Relaxed structures from a DFT study of an adlayer of acac on Ni/Si-terminated NiSi(111)

They can include metastable forms and reference structures, such as a clean host or a free molecule. Learned potentials proposed many of the starting structures, and made any amorphous part.

A slab (C15H21Ni42O6Si48), relaxed in rev-vdW-DF2 with the first 51 atoms held:
132
Lattice="12.2077 0 0 -3.6401 9.4845 0 0 0 30" pbc="T T F"
Si 10.925 0.632 6
Si 5.643 3.794 6
Si 0.36 6.955 6
Ni 10.224 2.833 6.214
Ni 4.942 5.995 6.214
Ni -0.341 9.156 6.214
Si 5.426 0.475 6.349
Si 0.144 3.637 6.349
Si 7.069 6.798 6.349
Si 1.746 1.488 6.425
Si 8.671 4.65 6.425
Si 3.389 7.811 6.425
Ni 3.874 2.291 6.56
Ni -1.409 5.453 6.56
Ni 5.516 8.614 6.56
Si 8.455 1.331 6.774
Si 3.172 4.492 6.774
Si -2.11 7.654 6.774
Ni 6.365 2.25 7.511
Ni 1.083 5.412 7.511
Ni 8.008 8.573 7.511
Ni -0.119 1.743 7.78
Ni 6.806 4.905 7.78
Ni 1.523 8.066 7.78
Si 9.998 2.662 8.517
Si 4.716 5.824 8.517
Si -0.567 8.985 8.517
Ni 2.372 1.702 8.731
Ni 9.297 4.863 8.731
Ni 4.015 8.025 8.731
Si 6.102 0.357 8.942
Si 4.499 2.505 8.866
Si 0.82 3.518 8.942
Si -0.783 5.667 8.866
Si 7.745 6.68 8.942
Si 6.142 8.828 8.866
Ni 8.229 1.16 9.077
Ni 2.947 4.321 9.077
Ni -2.336 7.483 9.077
Si 0.603 0.2 9.291
Si 7.528 3.361 9.291
Si 2.246 6.522 9.291
Ni 10.721 1.119 10.028
Ni 5.438 4.28 10.028
Ni 0.156 7.441 10.028
Ni 4.236 0.612 10.296
Ni -1.046 3.773 10.296
Ni 5.879 6.934 10.296
Si 2.147 1.531 11.033
Si 9.072 4.692 11.033
Si 3.789 7.854 11.033
Ni 6.729 0.582 11.239
Ni 1.447 3.743 11.239
Ni 8.372 6.905 11.239
Si 8.865 1.362 11.426
Si 5.182 2.39 11.426
Si 3.583 4.523 11.426
Si -0.101 5.551 11.426
Si -1.7 7.684 11.427
Si 6.824 8.713 11.426
Ni 0.419 0.015 11.568
Ni 7.344 3.176 11.568
Ni 2.061 6.338 11.568
Si -0.284 2.236 11.72
Si 6.641 5.398 11.72
Si 1.359 8.559 11.72
Ni 9.716 3.107 12.695
Ni 4.434 6.268 12.694
Ni -0.849 9.43 12.694
Ni 3.314 2.635 12.843
Ni -1.969 5.797 12.844
Ni 4.956 8.959 12.843
Si 6.573 0.285 13.624
Ni 5.797 2.537 13.597
Si 1.29 3.447 13.623
Ni 0.515 5.699 13.598
Si 8.215 6.608 13.623
Ni 7.44 8.86 13.597
Ni -0.468 1.905 13.852
Ni 6.457 5.066 13.852
Ni 1.175 8.227 13.853
Si 0.941 0.205 14.091
Si 9.633 1.122 14.092
Si 7.866 3.366 14.092
Si 4.35 4.283 14.092
Si 2.584 6.528 14.092
Si -0.932 7.445 14.092
Si 4.225 0.986 14.201
Si -1.057 4.147 14.2
Si 5.868 7.309 14.201
O 9.281 1.579 15.679
O 3.999 4.741 15.679
O -1.285 7.903 15.68
O 4.129 0.931 15.87
C 8.339 2.663 15.913
O -1.154 4.093 15.869
C 3.058 5.825 15.912
O 5.771 7.255 15.87
C -2.226 8.987 15.912
H 6.763 1.16 16.122
H 1.48 4.322 16.121
H 8.403 7.485 16.121
C 7.122 2.069 16.619
C 1.839 5.231 16.618
C 8.762 8.394 16.618
H 7.935 9.119 16.649
H 6.294 2.793 16.652
H 1.012 5.956 16.651
C 1.949 0.591 16.782
C 3.157 1.188 16.789
C 8.874 3.752 16.781
C 10.082 4.35 16.788
C 3.592 6.913 16.782
C 4.799 7.511 16.789
H 3.931 3.089 17.401
H -1.357 6.254 17.402
H 5.571 9.414 17.402
H 1.259 0.926 17.56
H 8.184 4.087 17.56
H 2.902 7.248 17.561
H 7.408 1.808 17.653
H 2.125 4.969 17.652
H 9.047 8.133 17.652
C 3.611 2.137 17.852
C -1.672 5.299 17.851
C 5.253 8.46 17.852
H 4.478 1.712 18.384
H -0.802 4.876 18.379
H 6.122 8.037 18.383
H 2.812 2.327 18.58
H 9.737 5.484 18.582
H 4.454 8.648 18.581

A slab (C15H21Ni42O6Si48), relaxed in rev-vdW-DF2 with the first 51 atoms held:
132
Lattice="12.2077 0 0 -3.6401 9.4845 0 0 0 30" pbc="T T F"
Si 10.925 0.632 6
Si 5.643 3.794 6
Si 0.36 6.955 6
Ni 10.224 2.833 6.214
Ni 4.942 5.995 6.214
Ni -0.341 9.156 6.214
Si 5.426 0.475 6.349
Si 0.144 3.637 6.349
Si 7.069 6.798 6.349
Si 1.746 1.488 6.425
Si 8.671 4.65 6.425
Si 3.389 7.811 6.425
Ni 3.874 2.291 6.56
Ni -1.409 5.453 6.56
Ni 5.516 8.614 6.56
Si 8.455 1.331 6.774
Si 3.172 4.492 6.774
Si -2.11 7.654 6.774
Ni 6.365 2.25 7.511
Ni 1.083 5.412 7.511
Ni 8.008 8.573 7.511
Ni -0.119 1.743 7.78
Ni 6.806 4.905 7.78
Ni 1.523 8.066 7.78
Si 9.998 2.662 8.517
Si 4.716 5.824 8.517
Si -0.567 8.985 8.517
Ni 2.372 1.702 8.731
Ni 9.297 4.863 8.731
Ni 4.015 8.025 8.731
Si 6.102 0.357 8.942
Si 4.499 2.505 8.866
Si 0.82 3.518 8.942
Si -0.783 5.667 8.866
Si 7.745 6.68 8.942
Si 6.142 8.828 8.866
Ni 8.229 1.16 9.077
Ni 2.947 4.321 9.077
Ni -2.336 7.483 9.077
Si 0.603 0.2 9.291
Si 7.528 3.361 9.291
Si 2.246 6.522 9.291
Ni 10.721 1.119 10.028
Ni 5.438 4.28 10.028
Ni 0.156 7.441 10.028
Ni 4.236 0.612 10.296
Ni -1.046 3.773 10.296
Ni 5.879 6.934 10.296
Si 2.147 1.531 11.033
Si 9.072 4.692 11.033
Si 3.789 7.854 11.033
Ni 6.717 0.584 11.242
Ni 1.447 3.735 11.236
Ni 8.368 6.909 11.242
Si 8.849 1.35 11.39
Si 3.578 4.526 11.428
Si -0.108 5.547 11.43
Si -1.697 7.706 11.413
Si 6.826 8.713 11.411
Si 5.177 2.39 11.459
Ni 0.418 0.014 11.562
Ni 7.334 3.177 11.56
Ni 2.043 6.337 11.582
Si 6.627 5.401 11.72
Si 1.355 8.563 11.726
Si -0.281 2.236 11.813
Ni 9.754 3.103 12.569
Ni 4.398 6.272 12.714
Ni -0.847 9.444 12.703
Ni -2.007 5.827 12.808
Ni 4.946 8.957 12.819
Ni 3.321 2.647 12.876
Ni 5.858 2.561 13.641
Si 1.279 3.506 13.608
Ni 0.444 5.693 13.636
Si 8.181 6.622 13.611
Ni 7.435 8.87 13.589
Si 6.582 0.284 13.654
Ni 6.41 5.12 13.857
Ni 1.169 8.224 13.856
Si 9.61 1.146 13.975
Ni -0.475 1.975 14.021
Si 7.949 3.562 13.954
Si 0.946 0.224 14.084
Si 4.343 4.278 14.14
Si 2.529 6.481 14.104
Si -0.949 7.464 14.092
Si 4.261 0.996 14.206
Si -1.217 4.211 14.184
Si 5.823 7.342 14.209
O 9.043 1.651 15.497
C 8.792 3.06 15.672
O 3.983 4.745 15.726
O -1.344 7.875 15.675
O 4.187 0.896 15.874
C 10.129 3.874 15.913
C 3.011 5.801 15.933
O 5.697 7.319 15.879
C -2.232 9.002 15.927
O -0.488 2.143 16.107
H 8.328 7.577 16.107
H 1.499 4.248 16.161
H 9.866 4.81 16.431
H 6.894 2.655 16.614
C 8.746 8.439 16.64
C -1.122 3.05 16.685
C 1.812 5.178 16.654
H 0.958 5.874 16.68
H 7.96 9.201 16.734
C 2.013 0.554 16.817
C 3.23 1.131 16.814
C 7.819 3.21 16.835
C 3.507 6.936 16.767
C 4.687 7.587 16.758
H 7.556 4.269 16.986
H 8.955 0.09 17.239
H 4.023 3.017 17.444
H 2.789 7.292 17.511
H 1.357 0.876 17.628
H 9.052 8.109 17.649
H 2.114 4.936 17.689
H 8.248 2.808 17.769
C 5.064 8.635 17.757
C 3.723 2.053 17.885
C -0.927 3.263 18.154
H 5.958 8.314 18.318
H 4.615 1.618 18.368
H -0.791 4.334 18.368
H -0.07 2.687 18.524
H 4.247 8.817 18.467
H 2.956 2.223 18.652
H 10.367 2.946 18.687

A slab (C15H21Ni42O6Si48), relaxed in rev-vdW-DF2 with the first 51 atoms held:
132
Lattice="12.2077 0 0 -3.6401 9.4845 0 0 0 30" pbc="T T F"
Si 10.925 0.632 6
Si 5.643 3.794 6
Si 0.36 6.955 6
Ni 10.224 2.833 6.214
Ni 4.942 5.995 6.214
Ni -0.341 9.156 6.214
Si 5.426 0.475 6.349
Si 0.144 3.637 6.349
Si 7.069 6.798 6.349
Si 1.746 1.488 6.425
Si 8.671 4.65 6.425
Si 3.389 7.811 6.425
Ni 3.874 2.291 6.56
Ni -1.409 5.453 6.56
Ni 5.516 8.614 6.56
Si 8.455 1.331 6.774
Si 3.172 4.492 6.774
Si -2.11 7.654 6.774
Ni 6.365 2.25 7.511
Ni 1.083 5.412 7.511
Ni 8.008 8.573 7.511
Ni -0.119 1.743 7.78
Ni 6.806 4.905 7.78
Ni 1.523 8.066 7.78
Si 9.998 2.662 8.517
Si 4.716 5.824 8.517
Si -0.567 8.985 8.517
Ni 2.372 1.702 8.731
Ni 9.297 4.863 8.731
Ni 4.015 8.025 8.731
Si 6.102 0.357 8.942
Si 4.499 2.505 8.866
Si 0.82 3.518 8.942
Si -0.783 5.667 8.866
Si 7.745 6.68 8.942
Si 6.142 8.828 8.866
Ni 8.229 1.16 9.077
Ni 2.947 4.321 9.077
Ni -2.336 7.483 9.077
Si 0.603 0.2 9.291
Si 7.528 3.361 9.291
Si 2.246 6.522 9.291
Ni 10.721 1.119 10.028
Ni 5.438 4.28 10.028
Ni 0.156 7.441 10.028
Ni 4.236 0.612 10.296
Ni -1.046 3.773 10.296
Ni 5.879 6.934 10.296
Si 2.147 1.531 11.033
Si 9.072 4.692 11.033
Si 3.789 7.854 11.033
Ni 6.728 0.578 11.241
Ni 1.432 3.749 11.242
Ni 8.36 6.899 11.247
Si 8.867 1.383 11.415
Si 5.182 2.387 11.404
Si 3.569 4.539 11.374
Si -0.104 5.551 11.442
Si -1.72 7.671 11.393
Si 6.818 8.707 11.463
Ni 0.396 0.013 11.578
Ni 7.331 3.175 11.573
Ni 2.05 6.338 11.553
Si -0.298 2.242 11.723
Si 6.641 5.402 11.818
Si 1.345 8.561 11.816
Ni 4.463 6.283 12.587
Ni -0.829 9.425 12.58
Ni 9.69 3.122 12.718
Ni 3.275 2.662 12.771
Ni 4.937 8.992 12.831
Ni -1.971 5.808 12.853
Si 6.555 0.348 13.598
Ni 5.744 2.525 13.613
Si 1.275 3.461 13.637
Ni 0.566 5.728 13.633
Si 8.211 6.663 13.653
Ni 7.439 8.866 13.692
Ni -0.515 1.956 13.858
Si 4.338 4.308 13.942
Si 0.982 0.359 13.966
Ni 6.457 5.126 14.02
Si 2.653 6.703 13.991
Si -0.951 7.468 14.017
Ni 1.147 8.352 14.033
Si 9.615 1.126 14.131
Si 7.834 3.34 14.098
Si 4.029 1.085 14.179
Si -1.06 4.186 14.209
Si 5.73 7.376 14.201
O 3.79 4.756 15.476
O -1.5 7.985 15.546
O 9.217 1.549 15.715
C 3.528 6.154 15.709
C -1.795 9.388 15.688
C 3.152 0.77 15.907
C 8.313 2.662 15.948
O -1.136 4.116 15.881
C 4.852 7.006 15.921
H 6.711 1.202 16.144
O 6.452 5.292 16.124
O 1.179 8.609 16.127
H 2.853 1.711 16.398
H 4.563 7.939 16.431
H 8.53 8.96 16.643
C 4.149 0.014 16.69
C 7.093 2.085 16.671
H 6.287 2.832 16.746
H 1.661 5.749 16.723
C 5.844 6.225 16.686
C 8.898 3.727 16.818
C 10.091 4.35 16.799
C 0.877 0.05 16.856
H 0.592 1.104 16.997
C 2.65 6.175 16.955
H -1.464 6.316 17.331
H 2.509 7.191 17.334
H 8.228 4.06 17.612
H 7.403 1.779 17.687
H 3.118 5.544 17.732
C -1.685 5.354 17.824
H -2.319 9.148 17.791
C 4.36 0.294 18.147
C 6.127 6.546 18.122
H 6.476 7.59 18.19
H 4.517 1.374 18.298
H -0.759 5.015 18.317
H 6.888 5.873 18.536
H 1.572 9.214 18.543
H 9.749 5.506 18.589
H 3.446 0.027 18.704
H 5.2 6.485 18.714

A slab (C15H21Ni42O6Si48), relaxed in rev-vdW-DF2 with the first 51 atoms held:
132
Lattice="12.2077 0 0 -3.6401 9.4845 0 0 0 30" pbc="T T F"
Si 10.925 0.632 6
Si 5.643 3.794 6
Si 0.36 6.955 6
Ni 10.224 2.833 6.214
Ni 4.942 5.995 6.214
Ni -0.341 9.156 6.214
Si 5.426 0.475 6.349
Si 0.144 3.637 6.349
Si 7.069 6.798 6.349
Si 1.746 1.488 6.425
Si 8.671 4.65 6.425
Si 3.389 7.811 6.425
Ni 3.874 2.291 6.56
Ni -1.409 5.453 6.56
Ni 5.516 8.614 6.56
Si 8.455 1.331 6.774
Si 3.172 4.492 6.774
Si -2.11 7.654 6.774
Ni 6.365 2.25 7.511
Ni 1.083 5.412 7.511
Ni 8.008 8.573 7.511
Ni -0.119 1.743 7.78
Ni 6.806 4.905 7.78
Ni 1.523 8.066 7.78
Si 9.998 2.662 8.517
Si 4.716 5.824 8.517
Si -0.567 8.985 8.517
Ni 2.372 1.702 8.731
Ni 9.297 4.863 8.731
Ni 4.015 8.025 8.731
Si 6.102 0.357 8.942
Si 4.499 2.505 8.866
Si 0.82 3.518 8.942
Si -0.783 5.667 8.866
Si 7.745 6.68 8.942
Si 6.142 8.828 8.866
Ni 8.229 1.16 9.077
Ni 2.947 4.321 9.077
Ni -2.336 7.483 9.077
Si 0.603 0.2 9.291
Si 7.528 3.361 9.291
Si 2.246 6.522 9.291
Ni 10.721 1.119 10.028
Ni 5.438 4.28 10.028
Ni 0.156 7.441 10.028
Ni 4.236 0.612 10.296
Ni -1.046 3.773 10.296
Ni 5.879 6.934 10.296
Si 2.147 1.531 11.033
Si 9.072 4.692 11.033
Si 3.789 7.854 11.033
Ni 6.69 0.585 11.269
Ni 1.421 3.738 11.263
Ni 8.366 6.886 11.252
Si 8.849 1.332 11.412
Si 5.171 2.385 11.434
Si 3.554 4.493 11.395
Si -1.706 7.634 11.422
Ni 7.333 3.141 11.531
Si -0.087 5.534 11.473
Si 6.819 8.697 11.453
Ni 2.055 6.323 11.582
Ni -3.231 9.472 11.581
Si -0.278 2.222 11.69
Si 1.361 8.546 11.721
Si 6.643 5.38 11.811
Ni 9.738 3.099 12.632
Ni 4.476 6.252 12.562
Ni -0.778 9.392 12.572
Ni 3.278 2.614 12.832
Ni 4.882 8.951 12.798
Ni -1.935 5.754 12.887
Ni 5.802 2.517 13.625
Si 8.233 6.633 13.646
Ni 0.602 5.603 13.683
Ni 7.447 8.808 13.672
Ni -0.531 1.825 13.803
Si 0.999 0.268 13.938
Si 7.873 3.455 13.902
Ni 1.215 8.322 13.9
Si 9.576 1.083 14.015
Si 1.366 3.194 14.035
Si 4.345 4.292 13.951
Ni 6.443 5.156 14.023
Si 2.685 6.705 13.965
Si -0.838 7.403 14.032
Si 6.703 0.354 14.119
Si 4.151 1.008 14.229
Si -1.008 4.034 14.18
Si 5.716 7.379 14.193
O 3.794 4.783 15.483
O -1.307 7.988 15.562
O 7.395 0.666 15.694
C 8.64 1.386 15.72
C 3.521 6.181 15.664
C -1.788 9.34 15.66
O 1.796 2.906 15.848
O 10.613 3.84 15.806
C 3.05 0.833 15.937
C 8.381 2.901 15.942
C 4.843 7.018 15.912
O 6.397 5.269 16.144
C 9.372 3.848 16.287
C 2.663 2.152 16.419
H 4.538 7.941 16.425
H 7.442 3.072 16.483
H 1.622 5.768 16.606
H 8.609 8.661 16.615
H 3.72 0.354 16.672
H 9.175 5.945 16.663
C 5.76 6.185 16.705
H 6.15 9.31 16.723
C 2.542 6.331 16.825
C -2.77 9.353 16.827
C 9.46 0.859 16.901
H 0.448 0.872 16.981
H 10.359 1.476 17.044
H 2.276 7.391 16.959
C 9.146 4.99 17.22
H 4.364 2.974 17.377
C 3.326 2.698 17.643
H -2.257 9.026 17.749
H 8.846 0.893 17.818
H 8.202 4.906 17.76
H 2.972 5.948 17.767
H 9.993 5.021 17.925
H 2.812 3.602 17.989
C 5.908 6.406 18.185
H 6.622 7.234 18.343
H 3.374 1.941 18.439
H 4.956 6.715 18.635
H 6.297 5.511 18.687

A slab (C20H28Ni42O8Si48), relaxed in rev-vdW-DF2 with the first 51 atoms held:
146
Lattice="12.2077 0 0 -3.6401 9.4845 0 0 0 30" pbc="T T F"
Si 10.925 0.632 6
Si 5.643 3.794 6
Si 0.36 6.955 6
Ni 10.224 2.833 6.214
Ni 4.942 5.995 6.214
Ni -0.341 9.156 6.214
Si 5.426 0.475 6.349
Si 0.144 3.637 6.349
Si 7.069 6.798 6.349
Si 1.746 1.488 6.425
Si 8.671 4.65 6.425
Si 3.389 7.811 6.425
Ni 3.874 2.291 6.56
Ni -1.409 5.453 6.56
Ni 5.516 8.614 6.56
Si 8.455 1.331 6.774
Si 3.172 4.492 6.774
Si -2.11 7.654 6.774
Ni 6.365 2.25 7.511
Ni 1.083 5.412 7.511
Ni 8.008 8.573 7.511
Ni -0.119 1.743 7.78
Ni 6.806 4.905 7.78
Ni 1.523 8.066 7.78
Si 9.998 2.662 8.517
Si 4.716 5.824 8.517
Si -0.567 8.985 8.517
Ni 2.372 1.702 8.731
Ni 9.297 4.863 8.731
Ni 4.015 8.025 8.731
Si 6.102 0.357 8.942
Si 4.499 2.505 8.866
Si 0.82 3.518 8.942
Si -0.783 5.667 8.866
Si 7.745 6.68 8.942
Si 6.142 8.828 8.866
Ni 8.229 1.16 9.077
Ni 2.947 4.321 9.077
Ni -2.336 7.483 9.077
Si 0.603 0.2 9.291
Si 7.528 3.361 9.291
Si 2.246 6.522 9.291
Ni 10.721 1.119 10.028
Ni 5.438 4.28 10.028
Ni 0.156 7.441 10.028
Ni 4.236 0.612 10.296
Ni -1.046 3.773 10.296
Ni 5.879 6.934 10.296
Si 2.147 1.531 11.033
Si 9.072 4.692 11.033
Si 3.789 7.854 11.033
Ni 1.448 3.737 11.204
Ni 8.37 6.919 11.239
Ni 6.725 0.587 11.27
Si 8.872 1.366 11.429
Si 5.175 2.39 11.446
Si 3.573 4.519 11.425
Si -1.697 7.671 11.425
Si 6.817 8.724 11.366
Ni 0.42 0.012 11.545
Si -0.088 5.538 11.468
Ni 7.339 3.156 11.553
Ni 2.057 6.351 11.591
Si 6.656 5.393 11.685
Si 1.343 8.562 11.724
Si -0.314 2.246 11.82
Ni 9.711 3.099 12.729
Ni 4.417 6.27 12.696
Ni 4.967 8.935 12.824
Ni -0.889 9.418 12.755
Ni 3.298 2.6 12.851
Ni -1.95 5.765 12.867
Ni 7.473 8.76 13.487
Si 1.27 3.492 13.556
Si 8.211 6.52 13.592
Si 6.585 0.254 13.662
Ni 5.801 2.5 13.664
Ni 0.563 5.705 13.675
Ni 6.365 5.045 13.795
Ni 1.152 8.221 13.869
Si 0.871 0.262 14.021
Si 7.842 3.417 13.97
Si 9.679 1.018 14.106
Ni -0.533 2.05 14.07
Si 4.272 4.256 14.084
Si 2.683 6.665 14.15
Si -0.943 7.425 14.071
Si 4.222 0.96 14.2
Si 5.9 7.28 14.172
Si -1.113 4.234 14.39
O 8.508 3.622 15.562
O 3.744 4.647 15.642
O 0.812 0.297 15.706
O 9.113 0.91 15.713
O -1.642 7.516 15.69
O 3.751 0.845 15.845
O 6.014 7.274 15.857
C 0.038 1.537 15.967
H 1.949 2.614 15.963
H 1.105 5.208 16.025
C 3.159 5.957 15.97
O -1.25 4.546 16.118
C 1.072 2.453 16.605
H 6.12 4.745 16.571
H 6.229 0.504 16.738
H 6.201 3.006 16.656
C 8.098 3.973 16.745
C 1.832 5.711 16.669
C 4.145 0.082 16.857
C 9.831 1.074 16.855
H 0.645 3.423 16.852
C -1.482 7.974 16.888
C 11.162 1.293 16.967
C 4.009 6.635 17
H 1.404 6.682 16.965
C 5.275 7.092 16.965
C 6.654 3.918 17.072
C 10.431 4.563 17.316
H 8.917 6.957 17.42
C -0.31 8.6 17.398
C 5.437 0.459 17.504
H 1.441 1.981 17.54
C 9.082 4.381 17.636
H 2.015 5.097 17.568
C -2.607 7.706 17.829
H -3.166 8.65 17.941
H 8.341 0.06 18.022
H 11.497 1.381 18.014
H 5.355 1.463 17.951
H 3.587 6.598 18.011
C 8.933 0.985 18.055
H 8.219 1.823 18.051
H 6.676 8.247 18.122
H 6.476 3.993 18.154
H -0.15 5.668 18.201
C 6.079 7.33 18.211
H 6.786 6.495 18.346
H 2.093 9.221 18.276
C -0.828 4.841 18.445
H -0.078 8.324 18.432
H -0.202 3.954 18.635
H 8.793 4.551 18.673
H -2.245 7.408 18.825
H 9.506 1.024 18.991
H 5.437 7.381 19.1
H -1.378 5.072 19.366

A slab (C20H28Ni42O8Si48), relaxed in rev-vdW-DF2 with the first 51 atoms held:
146
Lattice="12.2077 0 0 -3.6401 9.4845 0 0 0 30" pbc="T T F"
Si 10.925 0.632 6
Si 5.643 3.794 6
Si 0.36 6.955 6
Ni 10.224 2.833 6.214
Ni 4.942 5.995 6.214
Ni -0.341 9.156 6.214
Si 5.426 0.475 6.349
Si 0.144 3.637 6.349
Si 7.069 6.798 6.349
Si 1.746 1.488 6.425
Si 8.671 4.65 6.425
Si 3.389 7.811 6.425
Ni 3.874 2.291 6.56
Ni -1.409 5.453 6.56
Ni 5.516 8.614 6.56
Si 8.455 1.331 6.774
Si 3.172 4.492 6.774
Si -2.11 7.654 6.774
Ni 6.365 2.25 7.511
Ni 1.083 5.412 7.511
Ni 8.008 8.573 7.511
Ni -0.119 1.743 7.78
Ni 6.806 4.905 7.78
Ni 1.523 8.066 7.78
Si 9.998 2.662 8.517
Si 4.716 5.824 8.517
Si -0.567 8.985 8.517
Ni 2.372 1.702 8.731
Ni 9.297 4.863 8.731
Ni 4.015 8.025 8.731
Si 6.102 0.357 8.942
Si 4.499 2.505 8.866
Si 0.82 3.518 8.942
Si -0.783 5.667 8.866
Si 7.745 6.68 8.942
Si 6.142 8.828 8.866
Ni 8.229 1.16 9.077
Ni 2.947 4.321 9.077
Ni -2.336 7.483 9.077
Si 0.603 0.2 9.291
Si 7.528 3.361 9.291
Si 2.246 6.522 9.291
Ni 10.721 1.119 10.028
Ni 5.438 4.28 10.028
Ni 0.156 7.441 10.028
Ni 4.236 0.612 10.296
Ni -1.046 3.773 10.296
Ni 5.879 6.934 10.296
Si 2.147 1.531 11.033
Si 9.072 4.692 11.033
Si 3.789 7.854 11.033
Ni 1.441 3.746 11.245
Ni 8.359 6.881 11.225
Ni 6.691 0.575 11.369
Si 8.853 1.341 11.407
Si 3.571 4.548 11.398
Si -0.097 5.549 11.446
Si -1.702 7.661 11.411
Si 5.162 2.398 11.456
Si 6.83 8.707 11.456
Ni -3.233 9.469 11.548
Ni 7.314 3.141 11.583
Ni 2.053 6.352 11.602
Si -0.268 2.217 11.74
Si 6.617 5.388 11.729
Si 1.3 8.526 11.728
Ni 9.807 3.163 12.572
Ni 4.408 6.277 12.746
Ni -0.854 9.392 12.7
Ni 3.292 2.634 12.819
Ni -1.972 5.802 12.828
Ni 4.933 8.915 12.831
Si 1.256 3.435 13.611
Si 8.22 6.654 13.625
Ni 5.744 2.626 13.694
Ni 0.525 5.684 13.653
Ni 7.426 8.883 13.684
Si 7.952 3.5 13.804
Si 6.617 0.088 13.891
Si 0.909 0.332 13.852
Si 9.572 1.178 13.863
Ni -0.556 1.969 13.927
Ni 6.45 5.111 13.893
Ni 1.107 8.197 13.911
Si 4.273 4.325 14.01
Si 4.209 0.948 14.1
Si -0.991 7.376 14.146
Si 2.593 6.585 14.233
Si 5.847 7.325 14.249
Si -1.117 4.194 14.274
O 8.323 2.043 14.892
C 7.149 1.249 15.435
O 3.906 4.617 15.62
O -1.769 7.423 15.651
O 4.022 1.142 15.827
C 6.124 2.306 15.823
O 10.525 4.282 15.886
O 5.814 7.265 15.921
H 1.327 4.508 16.02
C 3.097 5.767 16.016
H -0.589 1.806 16.299
H 8.629 0.01 16.388
C 4.87 1.989 16.387
H 6.605 3.126 16.375
C 7.715 0.558 16.655
C 1.841 5.209 16.685
O 7.965 5.047 16.938
H 1.132 6.008 16.946
C -1.659 7.967 16.88
H 0.441 7.958 16.861
C 10.557 3.524 16.987
C 5.05 7.114 17.023
H 8.707 9.014 16.961
H 3.348 9.32 17.049
C -0.54 2.535 17.135
H 0.448 3.011 17.07
C 3.822 6.557 17.052
H 8.598 7.288 17.311
H 7.965 1.3 17.434
C -0.446 8.21 17.448
C -2.998 8.185 17.491
H 2.132 4.682 17.611
H 3.313 2.566 17.743
C 4.408 2.577 17.675
H 4.791 3.599 17.786
C 8.37 4.408 17.919
C 9.599 3.636 17.958
H 3.336 6.588 18.031
H -0.612 1.987 18.083
H 6.076 8.666 18.112
C 5.733 7.629 18.253
H 6.63 7.024 18.45
H 4.806 1.97 18.508
H -2.923 8.437 18.554
H 1.943 8.878 18.562
C -0.225 8.774 18.777
H 9.765 3.034 18.854
H 6.546 4.781 19.015
H 5.071 7.581 19.127
C 7.544 4.366 19.197
C 1.189 8.609 19.317
O -1.081 9.341 19.463
H 7.455 3.339 19.585
H 1.361 7.55 19.573
H 8.043 4.962 19.98
H 1.318 9.218 20.22
